Relaxed structures from a DFT study of these cases:
- trimethylaluminium adsorbed on a full inhibitor layer of butanethiol (bound by BuSH → C4H9S* + ½ H2; 5.7 per nm²) on bare Ru(0001)
- the reaction AlMe3 → AlMe2* + Me* (AlMe3 = trimethylaluminium) at a full inhibitor layer of butanethiol (bound by BuSH → C4H9S* + ½ H2; 5.7 per nm²) on bare Ru(0001)
- the reaction [C4H9S]* + AlMe3 → Me* + [C4H9S]AlMe2 (AlMe3 = trimethylaluminium) at a full inhibitor layer of butanethiol (bound by BuSH → C4H9S* + ½ H2; 5.7 per nm²) on bare Ru(0001)
- the reaction AlMe3 → C3H8Al* + H* (by C-H scission; AlMe3 = trimethylaluminium) at a full inhibitor layer of butanethiol (bound by BuSH → C4H9S* + ½ H2; 5.7 per nm²) on bare Ru(0001)
- trimethylaluminium adsorbed on a full inhibitor layer of butanethiol (bound by BuSH → C4H9S* + ½ H2; 5.7 per nm²), less one molecule per cell, on bare Ru(0001)
- the reaction AlMe3 → AlMe2* + Me* (AlMe3 = trimethylaluminium) at a full inhibitor layer of butanethiol (bound by BuSH → C4H9S* + ½ H2; 5.7 per nm²), less one molecule per cell, on bare Ru(0001)
- the reaction AlMe3 → C3H8Al* + H* (by C-H scission; AlMe3 = trimethylaluminium) at a full inhibitor layer of butanethiol (bound by BuSH → C4H9S* + ½ H2; 5.7 per nm²), less one molecule per cell, on bare Ru(0001)
- the reaction [C4H9S]* + AlMe3 → Me* + [C4H9S]AlMe2* (AlMe3 = trimethylaluminium) at a full inhibitor layer of butanethiol (bound by BuSH → C4H9S* + ½ H2; 5.7 per nm²), less one molecule per cell, on bare Ru(0001)

They can include metastable forms and reference structures, such as a clean host or a free molecule. Learned potentials proposed many of the starting structures, and made any amorphous part.

A slab (AlC39H90Ru100S9), relaxed in r2SCAN+rVV10 with the first 50 atoms held:
239
Lattice="13.485 0 0 -6.7425 11.6784 0 0 0 32.5" pbc="T T F"
Ru 0 1.557 6
Ru 2.697 1.557 6
Ru 5.394 1.557 6
Ru 8.091 1.557 6
Ru 10.788 1.557 6
Ru -1.349 3.893 6
Ru 1.348 3.893 6
Ru 4.045 3.893 6
Ru 6.742 3.893 6
Ru 9.439 3.893 6
Ru -2.697 6.229 6
Ru 0 6.229 6
Ru 2.697 6.229 6
Ru 5.394 6.229 6
Ru 8.091 6.229 6
Ru -4.046 8.564 6
Ru -1.349 8.564 6
Ru 1.348 8.564 6
Ru 4.045 8.564 6
Ru 6.742 8.564 6
Ru -5.394 10.9 6
Ru -2.697 10.9 6
Ru 0 10.9 6
Ru 2.697 10.9 6
Ru 5.394 10.9 6
Ru 1.348 0.779 8.126
Ru 4.045 0.779 8.126
Ru 6.742 0.779 8.126
Ru 9.439 0.779 8.126
Ru 12.136 0.779 8.126
Ru 0 3.114 8.126
Ru 2.697 3.114 8.126
Ru 5.394 3.114 8.126
Ru 8.091 3.114 8.126
Ru 10.788 3.114 8.126
Ru -1.349 5.45 8.126
Ru 1.348 5.45 8.126
Ru 4.045 5.45 8.126
Ru 6.742 5.45 8.126
Ru 9.439 5.45 8.126
Ru -2.697 7.786 8.126
Ru 0 7.786 8.126
Ru 2.697 7.786 8.126
Ru 5.394 7.786 8.126
Ru 8.091 7.786 8.126
Ru -4.046 10.121 8.126
Ru -1.349 10.121 8.126
Ru 1.348 10.121 8.126
Ru 4.045 10.121 8.126
Ru 6.742 10.121 8.126
Ru 8.08 1.549 10.236
Ru 2.693 1.559 10.223
Ru 10.798 1.555 10.221
Ru 4.046 3.899 10.235
Ru 6.739 3.894 10.238
Ru -0.004 6.214 10.221
Ru 2.703 6.224 10.247
Ru 5.403 6.217 10.219
Ru 8.093 6.222 10.237
Ru -4.027 8.554 10.241
Ru -1.352 8.557 10.211
Ru 1.358 8.573 10.237
Ru 4.059 8.56 10.231
Ru 6.739 8.566 10.233
Ru 2.702 10.899 10.228
Ru 5.41 1.542 10.257
Ru -0.003 1.557 10.283
Ru -1.352 3.878 10.272
Ru 1.334 3.89 10.251
Ru 9.45 3.885 10.255
Ru -2.697 6.257 10.281
Ru -5.38 10.905 10.252
Ru -2.679 10.873 10.285
Ru -0.011 10.895 10.278
Ru 5.399 10.927 10.276
Ru 1.348 0.773 12.319
Ru 4.008 0.783 12.315
Ru 9.443 0.761 12.254
Ru 2.715 3.071 12.283
Ru 5.386 3.133 12.294
Ru 8.045 3.138 12.29
Ru 10.789 3.121 12.315
Ru -1.314 5.422 12.318
Ru 6.77 5.434 12.288
Ru 9.427 5.441 12.308
Ru 1.405 5.475 12.32
Ru 4.039 5.458 12.309
Ru 0.053 7.752 12.255
Ru 2.697 7.79 12.283
Ru 5.432 7.763 12.287
Ru 8.059 7.78 12.275
Ru -4.047 10.137 12.326
Ru 1.392 10.104 12.315
Ru 4.068 10.08 12.302
Ru 6.756 10.108 12.278
Ru 6.804 0.78 12.382
Ru -0.037 3.173 12.375
Ru -1.326 10.127 12.43
Ru 12.199 0.751 12.561
Ru -2.734 7.738 12.565
S -1.117 8.435 14.018
S 10.586 1.464 14.069
S 4.058 2.297 14.103
S -4.346 8.526 14.095
S 8.024 4.584 14.16
S 2.751 5.233 14.249
S 4.463 8.68 14.156
S 0.254 0.236 14.277
H 7.985 1.224 14.346
Al 5.287 0.036 14.414
S -0.597 4.572 14.377
C 1.564 9.809 14.415
H 1.551 8.748 14.657
C 7.019 1.052 14.828
H 2.497 10.209 14.786
H 0.725 10.28 14.913
H 6.691 2.012 15.229
H 5.865 4.339 15.211
H 6.38 6.02 15.222
H 10.809 3.633 15.315
H -2.663 5.38 15.256
C 6.706 4.998 15.433
H 0.73 2.268 15.497
C -2.061 4.508 15.522
H 2.565 7.329 15.522
H 2.913 11.538 15.53
H 2.434 3.134 15.604
H 5.822 10.072 15.576
H 7.251 0.371 15.658
C 10.38 0.643 15.729
C 0.099 1.412 15.72
H -0.926 1.776 15.712
C 3.222 2.396 15.743
C 2.852 6.303 15.744
H 7.882 7.287 15.705
C 5.363 9.093 15.729
H -1.114 6.878 15.75
C 8.838 7.8 15.789
C -1.212 7.963 15.809
H 6.167 8.359 15.808
H 2.79 1.409 15.873
H -3.874 7.044 15.931
H 11.332 0.177 15.986
H 3.921 6.301 15.983
H -2.229 8.209 16.105
C -2.155 11.255 16.203
H -3.238 11.366 16.249
H 9.014 2.139 16.423
H -1.946 10.224 16.467
H -0.069 9.623 16.614
H 0.975 5.886 16.681
H 0.759 8.092 16.695
H -5.498 9.532 16.719
H -3.761 9.496 16.742
C 9.851 1.55 16.817
H 5.126 2.323 16.775
C 7.251 4.836 16.838
C -0.222 8.559 16.8
H 3.552 9.63 16.784
C 4.139 2.783 16.886
H 4.295 3.865 16.855
H 2.147 4.621 16.902
H 8.264 5.244 16.88
C 2.034 5.708 16.881
C -4.641 8.866 16.863
H 5.03 0.196 16.99
C 0.439 0.733 17.036
C -1.607 4.553 16.971
C 4.458 9.036 16.95
H 1.512 0.523 17.097
H 10.618 2.258 17.134
H 7.342 3.77 17.077
H -0.853 5.334 17.11
H 4.125 8.01 17.099
H 6.695 11.434 17.079
H -1.101 3.619 17.221
H 6.34 6.606 17.648
H 1.958 11.62 17.664
H 9.919 4.106 17.755
H -3.163 5.801 17.754
C -2.75 4.806 17.948
H 5.378 5.166 17.856
C 6.404 5.538 17.894
C 9.38 0.727 18.016
H 0.422 2.576 18.147
H 3.416 1.284 18.233
C 0.006 1.567 18.241
H 12.402 1.688 18.209
C 3.535 2.373 18.226
C 2.423 6.269 18.244
H 2.28 7.353 18.246
C -0.754 8.39 18.223
C 5.152 9.506 18.227
H 5.338 10.581 18.167
H 2.526 2.789 18.307
C -4.639 8.307 18.281
H -1.776 8.782 18.262
H 6.137 9.03 18.303
H 3.496 6.111 18.404
H -3.794 7.619 18.398
H 10.239 0.209 18.458
H -0.829 7.325 18.467
H 7.946 7.713 18.453
H 7.794 2.049 18.658
H 0.123 10.188 19.043
C 8.683 1.57 19.075
H 0.566 5.773 19.245
H -3.643 10.017 19.169
H -5.4 10.084 19.248
C 6.965 5.351 19.298
H 1.118 8.749 19.272
C 0.09 9.117 19.261
C -4.543 9.413 19.321
H 5.382 2.409 19.357
C 4.365 2.803 19.425
C -2.324 4.701 19.406
C 1.64 5.644 19.39
H 7.997 5.703 19.357
H 3.351 9.658 19.425
H 9.339 2.359 19.451
H 4.434 3.891 19.493
H 1.832 4.57 19.46
C 4.345 9.207 19.484
C 0.402 0.982 19.589
H -1.881 3.723 19.614
H 6.962 4.296 19.581
H 4.212 8.132 19.619
H 1.481 0.831 19.656
H -1.578 5.457 19.661
H 13.405 0.017 19.76
H 8.368 0.963 19.927
H 6.381 5.898 20.043
H 10.313 4.834 20.082
H 1.904 6.093 20.35
H -4.515 9.013 20.336
H -0.318 8.992 20.266
H 0.105 1.647 20.403
H 3.93 2.441 20.359
H 4.837 9.6 20.376

A slab (AlC39H90Ru100S9), relaxed in r2SCAN+rVV10 with the first 50 atoms held:
239
Lattice="13.485 0 0 -6.7425 11.6784 0 0 0 32.5" pbc="T T F"
Ru 0 1.557 6
Ru 2.697 1.557 6
Ru 5.394 1.557 6
Ru 8.091 1.557 6
Ru 10.788 1.557 6
Ru -1.349 3.893 6
Ru 1.348 3.893 6
Ru 4.045 3.893 6
Ru 6.742 3.893 6
Ru 9.439 3.893 6
Ru -2.697 6.229 6
Ru 0 6.229 6
Ru 2.697 6.229 6
Ru 5.394 6.229 6
Ru 8.091 6.229 6
Ru -4.046 8.564 6
Ru -1.349 8.564 6
Ru 1.348 8.564 6
Ru 4.045 8.564 6
Ru 6.742 8.564 6
Ru -5.394 10.9 6
Ru -2.697 10.9 6
Ru 0 10.9 6
Ru 2.697 10.9 6
Ru 5.394 10.9 6
Ru 1.348 0.779 8.126
Ru 4.045 0.779 8.126
Ru 6.742 0.779 8.126
Ru 9.439 0.779 8.126
Ru 12.136 0.779 8.126
Ru 0 3.114 8.126
Ru 2.697 3.114 8.126
Ru 5.394 3.114 8.126
Ru 8.091 3.114 8.126
Ru 10.788 3.114 8.126
Ru -1.349 5.45 8.126
Ru 1.348 5.45 8.126
Ru 4.045 5.45 8.126
Ru 6.742 5.45 8.126
Ru 9.439 5.45 8.126
Ru -2.697 7.786 8.126
Ru 0 7.786 8.126
Ru 2.697 7.786 8.126
Ru 5.394 7.786 8.126
Ru 8.091 7.786 8.126
Ru -4.046 10.121 8.126
Ru -1.349 10.121 8.126
Ru 1.348 10.121 8.126
Ru 4.045 10.121 8.126
Ru 6.742 10.121 8.126
Ru 8.081 1.55 10.235
Ru 10.801 1.548 10.23
Ru 2.694 1.556 10.214
Ru 1.332 3.881 10.235
Ru 4.041 3.899 10.243
Ru 6.746 3.893 10.232
Ru 9.455 3.881 10.25
Ru 0.001 6.215 10.225
Ru 2.7 6.221 10.226
Ru 5.398 6.214 10.224
Ru 8.09 6.219 10.235
Ru -4.02 8.562 10.242
Ru -1.357 8.564 10.211
Ru 1.351 8.579 10.23
Ru 4.045 8.56 10.222
Ru 6.743 8.557 10.22
Ru 2.7 10.895 10.235
Ru 5.414 1.545 10.258
Ru 0 1.551 10.284
Ru -1.352 3.875 10.27
Ru -2.696 6.261 10.276
Ru -5.385 10.907 10.26
Ru -2.681 10.881 10.298
Ru -0.01 10.896 10.281
Ru 5.399 10.929 10.274
Ru 1.345 0.794 12.337
Ru 4.011 0.802 12.318
Ru 9.439 0.767 12.261
Ru 2.705 3.085 12.275
Ru 5.387 3.144 12.295
Ru 8.058 3.134 12.286
Ru 10.792 3.123 12.318
Ru -1.312 5.428 12.308
Ru 1.388 5.449 12.287
Ru 4.094 5.45 12.309
Ru 6.78 5.427 12.301
Ru 9.446 5.44 12.298
Ru 0.029 7.767 12.253
Ru 2.69 7.76 12.286
Ru 5.426 7.796 12.263
Ru 8.078 7.776 12.26
Ru -4.055 10.143 12.335
Ru 1.425 10.097 12.325
Ru 4.046 10.064 12.305
Ru 6.751 10.074 12.289
Ru 6.801 0.776 12.377
Ru -0.024 3.178 12.369
Ru -1.325 10.151 12.447
Ru 12.216 0.774 12.577
Ru -2.721 7.742 12.577
S -1.125 8.501 14.029
S 10.59 1.464 14.072
S 4.019 2.435 14.072
S 8.038 4.568 14.126
S 2.671 6.247 14.064
S -4.34 8.478 14.105
S 5.355 9.198 14.114
S -0.479 4.626 14.327
Al 5.216 0.066 14.428
S 0.276 0.419 14.368
H 7.868 1.196 14.39
C 1.776 9.865 14.413
H 1.2 9.01 14.737
H 2.817 9.69 14.676
C 6.921 1.048 14.925
H 1.418 10.755 14.919
H 6.614 2.03 15.279
H 6.025 4.087 15.304
H -2.537 5.389 15.29
H 11.041 3.644 15.452
H 6.479 5.766 15.501
H 0.928 6.79 15.537
H 4.553 7.401 15.507
H 3.136 11.404 15.509
H 0.765 2.494 15.588
H 2.64 3.592 15.61
C -1.871 4.566 15.564
C 6.858 4.744 15.551
C 10.521 0.581 15.699
H -0.912 2.032 15.717
C 3.267 2.712 15.741
C 2.004 6.745 15.718
H 8.045 7.018 15.651
C 5.223 8.24 15.702
H 7.184 0.422 15.79
C 0.106 1.647 15.755
C 8.87 7.712 15.79
H 6.226 7.838 15.847
H 11.527 0.211 15.886
H 2.634 1.839 15.868
H 2.382 7.756 15.873
C -1.288 8.251 15.865
H -3.571 11.62 15.946
H -3.725 7.119 16.004
H -1.156 7.175 15.985
H -2.327 8.488 16.076
C -2.522 11.35 16.087
H -2.517 10.29 16.302
H -0.307 10.087 16.427
H 9.025 1.87 16.525
H -4.276 9.655 16.639
H 5.115 2.202 16.731
C 9.976 1.421 16.831
H 8.568 4.73 16.848
H 1.804 4.91 16.821
H 0.643 8.663 16.751
C -4.877 8.77 16.849
C -0.373 9.055 16.775
H 7.572 9.116 16.787
H 3.742 9.361 16.797
C 4.249 2.85 16.889
H 4.628 3.871 16.92
C 7.512 4.443 16.89
H 3.4 5.654 16.945
C 2.325 5.868 16.909
C 4.795 9.073 16.896
H 5.365 10.008 16.912
H 4.604 0.177 16.978
C -1.29 4.734 16.956
H -0.605 5.589 16.969
H 13.255 0.007 17.109
H 1.416 0.569 17.094
C 0.377 0.919 17.068
H 10.655 2.247 17.059
H 7.494 3.365 17.081
H -0.668 3.869 17.192
H -2.923 5.83 17.823
H 6.878 6.267 17.791
H 2.413 11.376 17.816
H 10.434 4.1 18.028
C -2.338 4.93 18.046
C 6.847 5.202 18.032
C 9.769 0.568 18.078
H 3.156 1.497 18.137
H 5.784 4.949 18.086
C 3.603 2.492 18.224
C 1.898 6.561 18.203
H 0.82 6.748 18.168
H 4.551 7.343 18.16
H 2.37 7.547 18.249
C 5.017 8.332 18.213
C -0.885 9.055 18.214
H -1.888 9.491 18.239
C 0.087 1.759 18.309
H -0.968 2.054 18.302
H 0.665 2.688 18.264
H -3.518 7.949 18.294
H 6.089 8.15 18.338
C -4.555 8.297 18.264
H 10.737 0.168 18.403
H 2.781 3.183 18.428
H 8.318 7.432 18.532
H -0.988 8.023 18.573
H 0.116 10.88 18.804
H 8.126 1.695 18.918
H -4.13 10.272 19.04
C 0.031 9.843 19.141
C 9.114 1.334 19.217
H 5.424 1.827 19.191
H 1.037 9.417 19.155
H 3.429 9.31 19.331
C -4.752 9.406 19.286
H 7.695 9.746 19.297
C 4.585 2.502 19.387
C -1.723 5.043 19.436
C 7.501 4.953 19.383
H 8.561 5.222 19.358
C 4.495 9.089 19.426
H 9.71 2.206 19.504
H 1.687 4.824 19.485
H 3.302 5.539 19.506
C 2.233 5.771 19.459
H -1.018 5.877 19.49
H 5.013 10.044 19.543
C 0.396 1.036 19.611
H 4.998 3.499 19.556
H 13.284 0.125 19.702
H 1.447 0.746 19.664
H 7.437 3.9 19.664
H -1.173 4.134 19.694
H 8.987 0.708 20.104
H -2.485 5.201 20.203
H 7.025 5.54 20.172
H -0.345 9.853 20.166
H 4.107 2.18 20.314
H 4.64 8.517 20.345
H -4.495 9.079 20.296
H 1.971 6.329 20.36
H 0.176 1.665 20.477

A slab (C36H81Ru100S9), relaxed in r2SCAN+rVV10 with the first 50 atoms held:
226
Lattice="13.485 0 0 -6.7425 11.6784 0 0 0 27.5" pbc="T T F"
Ru 0 1.557 6
Ru 2.697 1.557 6
Ru 5.394 1.557 6
Ru 8.091 1.557 6
Ru 10.788 1.557 6
Ru -1.349 3.893 6
Ru 1.348 3.893 6
Ru 4.045 3.893 6
Ru 6.742 3.893 6
Ru 9.439 3.893 6
Ru -2.697 6.229 6
Ru 0 6.229 6
Ru 2.697 6.229 6
Ru 5.394 6.229 6
Ru 8.091 6.229 6
Ru -4.046 8.564 6
Ru -1.349 8.564 6
Ru 1.348 8.564 6
Ru 4.045 8.564 6
Ru 6.742 8.564 6
Ru -5.394 10.9 6
Ru -2.697 10.9 6
Ru 0 10.9 6
Ru 2.697 10.9 6
Ru 5.394 10.9 6
Ru 1.348 0.779 8.126
Ru 4.045 0.779 8.126
Ru 6.742 0.779 8.126
Ru 9.439 0.779 8.126
Ru 12.136 0.779 8.126
Ru 0 3.114 8.126
Ru 2.697 3.114 8.126
Ru 5.394 3.114 8.126
Ru 8.091 3.114 8.126
Ru 10.788 3.114 8.126
Ru -1.349 5.45 8.126
Ru 1.348 5.45 8.126
Ru 4.045 5.45 8.126
Ru 6.742 5.45 8.126
Ru 9.439 5.45 8.126
Ru -2.697 7.786 8.126
Ru 0 7.786 8.126
Ru 2.697 7.786 8.126
Ru 5.394 7.786 8.126
Ru 8.091 7.786 8.126
Ru -4.046 10.121 8.126
Ru -1.349 10.121 8.126
Ru 1.348 10.121 8.126
Ru 4.045 10.121 8.126
Ru 6.742 10.121 8.126
Ru 10.795 1.549 10.235
Ru 2.704 1.552 10.234
Ru 8.081 1.554 10.231
Ru 6.743 3.897 10.243
Ru -0.001 6.221 10.23
Ru 2.701 6.223 10.225
Ru 5.394 6.21 10.222
Ru 8.087 6.22 10.24
Ru -4.025 8.558 10.241
Ru -1.354 8.561 10.221
Ru 1.358 8.571 10.235
Ru 4.041 8.564 10.236
Ru 6.743 8.56 10.222
Ru -0.005 10.906 10.247
Ru 5.404 1.549 10.25
Ru -0.002 1.553 10.281
Ru -1.353 3.876 10.272
Ru 1.337 3.88 10.252
Ru 4.041 3.899 10.254
Ru 9.453 3.879 10.259
Ru -2.7 6.263 10.279
Ru -5.392 10.906 10.252
Ru -2.698 10.884 10.255
Ru 2.702 10.903 10.252
Ru 5.385 10.93 10.273
Ru 6.78 0.747 12.296
Ru 1.345 0.778 12.324
Ru 4.062 0.804 12.31
Ru 9.388 0.757 12.305
Ru 2.684 3.069 12.317
Ru 5.406 3.084 12.32
Ru 8.053 3.122 12.314
Ru 10.791 3.118 12.326
Ru -1.321 5.429 12.311
Ru 6.766 5.43 12.311
Ru 9.451 5.439 12.307
Ru 1.383 5.456 12.293
Ru 4.086 5.45 12.315
Ru 0.037 7.783 12.268
Ru 2.684 7.8 12.314
Ru 5.425 7.796 12.254
Ru 8.078 7.777 12.276
Ru 1.369 10.139 12.282
Ru 4.005 10.057 12.338
Ru 6.726 10.069 12.289
Ru -4.052 10.159 12.317
Ru -1.322 10.201 12.334
Ru -0.037 3.18 12.373
Ru 12.208 0.782 12.587
Ru -2.686 7.774 12.565
S 2.725 6.243 14.022
S -1.07 8.658 13.993
S 10.558 1.394 14.123
S 4.021 2.35 14.095
S 7.991 4.598 14.117
S -4.289 8.513 14.081
S 5.359 9.214 14.096
S 0.308 0.395 14.346
S -0.489 4.619 14.322
H -2.593 5.266 15.292
H 3.316 0.489 15.433
H 6.137 3.896 15.435
H 4.837 7.285 15.435
H 3.166 11.187 15.442
H 5.82 0.418 15.527
H 1.078 2.418 15.477
H 11.112 3.535 15.484
C -1.867 4.499 15.57
C 6.938 4.61 15.639
H 6.525 7.793 15.575
C 5.492 8.144 15.6
C 10.571 0.347 15.666
C 3.905 1.378 15.67
C 0.339 1.648 15.71
H -0.643 2.123 15.728
H 6.495 5.606 15.693
H 4.848 11.642 15.737
C 2.336 6.24 15.825
H 8.429 7.026 15.796
C -4.273 7.786 15.794
C -1.042 8.467 15.813
H 1.242 6.237 15.862
H -3.317 7.272 15.893
H 1.099 8.622 15.92
H -1.158 7.392 15.975
H 2.57 4.132 16.117
C 5.268 1.045 16.238
H 2.712 7.189 16.217
H -1.923 8.985 16.195
H 3.343 2.011 16.364
H 5.848 1.967 16.355
H 0.255 10.071 16.428
H 4.009 5.065 16.5
C 0.224 8.978 16.473
C 2.914 5.062 16.582
H -3.834 9.709 16.653
H 8.2 3.298 16.778
C 10.167 1.097 16.918
H 9.1 1.343 16.881
C 7.738 4.286 16.88
C -1.272 4.735 16.945
H -0.695 5.666 16.935
C -4.463 8.836 16.87
C 5.18 8.893 16.877
H 4.142 9.242 16.853
H 7.993 9.212 16.852
H 5.8 9.794 16.927
H 1.652 0.536 17.015
C 0.626 0.921 17.018
H 10.705 2.049 16.975
H 8.562 4.999 16.974
H -0.016 0.035 17.085
H -0.544 3.949 17.161
H -1.929 10.997 17.453
C 5.14 0.354 17.597
H -3.011 5.616 17.846
H 0.523 11.659 17.823
H 0.165 7.39 17.905
C 0.26 8.482 17.919
H 6.119 3.543 18.079
H 10.591 3.892 18.092
C 6.873 4.336 18.134
C -2.302 4.812 18.066
H 1.405 4.957 18.108
C 2.489 5.105 18.051
H 6.314 5.278 18.146
H 4.774 7.154 18.083
H 6.452 7.656 18.083
C 5.424 8.037 18.116
H 2.409 8.531 18.139
H 3.234 10.981 18.085
H 11.548 0.048 18.179
C 10.477 0.271 18.164
H 4.346 0.841 18.178
H 0.979 2.718 18.151
H -3.073 7.946 18.243
C 0.405 1.791 18.251
H -0.648 2.091 18.291
C -4.115 8.289 18.252
C 6.434 0.395 18.397
H 3.147 3.078 18.485
H 2.674 6.108 18.454
H 8.762 7.398 18.456
H -0.623 8.855 18.453
H 6.697 1.425 18.648
C 1.519 8.853 18.684
H 1.593 9.929 18.842
C 3.208 4.08 18.919
H 4.265 4.33 19.018
H -3.69 10.199 19.178
H -0.388 11.51 19.33
H 8.27 3.285 19.42
C 7.681 4.205 19.417
C -1.661 5.054 19.427
H -1.109 5.998 19.437
C 5.207 8.795 19.42
C -4.311 9.317 19.355
H -5.349 9.651 19.397
H 1.842 0.81 19.546
C 10.082 0.95 19.467
C 0.786 1.092 19.547
H 9.003 1.114 19.515
H 8.38 5.039 19.52
H 4.174 9.137 19.515
H 5.844 9.681 19.462
H 10.571 1.923 19.572
H 0.202 0.178 19.686
H -0.953 4.257 19.673
H 1.541 8.37 19.664
H 2.78 4.032 19.922
H -2.408 5.096 20.223
H 10.363 0.342 20.331
H 7.039 4.195 20.3
H 5.438 8.174 20.287
H -4.048 8.912 20.335
H 0.611 1.732 20.415
